Relaxed structures: In0.8125Ga0.1875As/In0.4375Al0.1875Ga0.375As on InP(001)

Each layer is strained to the substrate's lattice, and an alloy is one quasirandom cell.

A superlattice of the two layers (Al5As48Ga12In31), relaxed in r2SCAN:
96
Lattice="8.3226 0 0 0 8.3226 0 0 0 35.7925" pbc="T T T"
In 4.178 0.029 0.779
Ga 4.176 4.15 0.816
In 8.3 4.137 0.836
In 8.293 0.037 0.88
As 2.181 4.14 2.237
As 6.136 4.228 2.326
As 2.112 0.026 2.354
As 6.195 8.24 2.445
In 2.114 6.206 3.831
Ga 6.189 6.196 3.834
In 2.131 2.122 3.879
In 6.196 2.111 3.876
As 8.219 6.225 5.244
As 0.002 2.084 5.364
As 4.247 6.144 5.371
As 4.164 2.177 5.497
Ga 4.179 4.187 6.883
In 8.308 4.186 6.88
In 4.176 8.292 6.89
In 8.303 8.288 6.88
As 2.184 4.18 8.323
As 6.141 4.166 8.349
As 2.088 8.315 8.443
As 6.231 0 8.47
In 2.13 2.124 9.972
In 6.199 2.123 9.977
In 2.13 6.207 9.966
In 6.195 6.204 9.97
As 0 6.219 11.45
As 8.316 2.097 11.49
As 4.177 2.175 11.642
As 4.163 6.156 11.605
In 8.301 4.182 13.05
In 8.296 8.295 13.016
Ga 4.18 4.19 13.068
In 4.181 8.304 13.104
As 2.172 4.181 14.471
As 6.151 4.263 14.562
As 2.043 8.309 14.586
As 6.274 8.204 14.678
In 2.075 2.121 16.058
In 6.242 2.108 16.058
In 2.072 6.205 16.117
Ga 6.241 6.195 16.113
As 4.158 2.078 17.588
As 8.32 2.186 17.628
As 8.224 6.126 17.617
As 4.255 6.239 17.57
In 4.176 0.008 19.139
In 8.302 0.008 19.089
Ga 8.3 4.138 19.09
In 4.174 4.152 19.139
As 1.958 4.083 20.561
As 6.358 4.068 20.589
As 2.064 0.079 20.676
As 6.254 0.087 20.705
Al 2.037 2.115 22.056
Al 6.277 2.113 22.067
In 2.033 6.207 22.1
In 6.286 6.204 22.106
As 4.167 2.194 23.373
As 8.309 2.084 23.493
As 4.159 6.14 23.595
As 0 6.247 23.719
In 4.181 0.062 24.945
Ga 4.176 4.107 24.936
Ga 8.308 0.058 24.966
Ga 8.313 4.111 24.952
As 2.083 4.052 26.269
As 6.249 4.142 26.342
As 6.35 0.008 26.449
As 1.977 0.107 26.375
Al 2.048 2.113 27.753
Ga 6.284 2.11 27.756
In 2.048 6.207 27.767
Ga 6.289 6.202 27.776
As 4.162 2.085 29.014
As 0.005 2.184 29.156
As 4.264 6.245 29.165
As 8.235 6.141 29.303
In 4.181 0.064 30.657
In 8.305 0.056 30.708
In 4.178 4.106 30.659
Ga 8.304 4.103 30.69
As 1.991 4.051 32.125
As 2.107 0.111 32.243
As 6.332 4.036 32.151
As 6.217 0.12 32.272
In 2.08 6.207 33.62
In 6.242 6.203 33.622
Al 2.08 2.118 33.662
Al 6.243 2.117 33.672
As 8.313 2.077 35.013
As 4.172 2.207 35.054
As 4.162 6.133 35.183
As 8.321 6.259 35.155
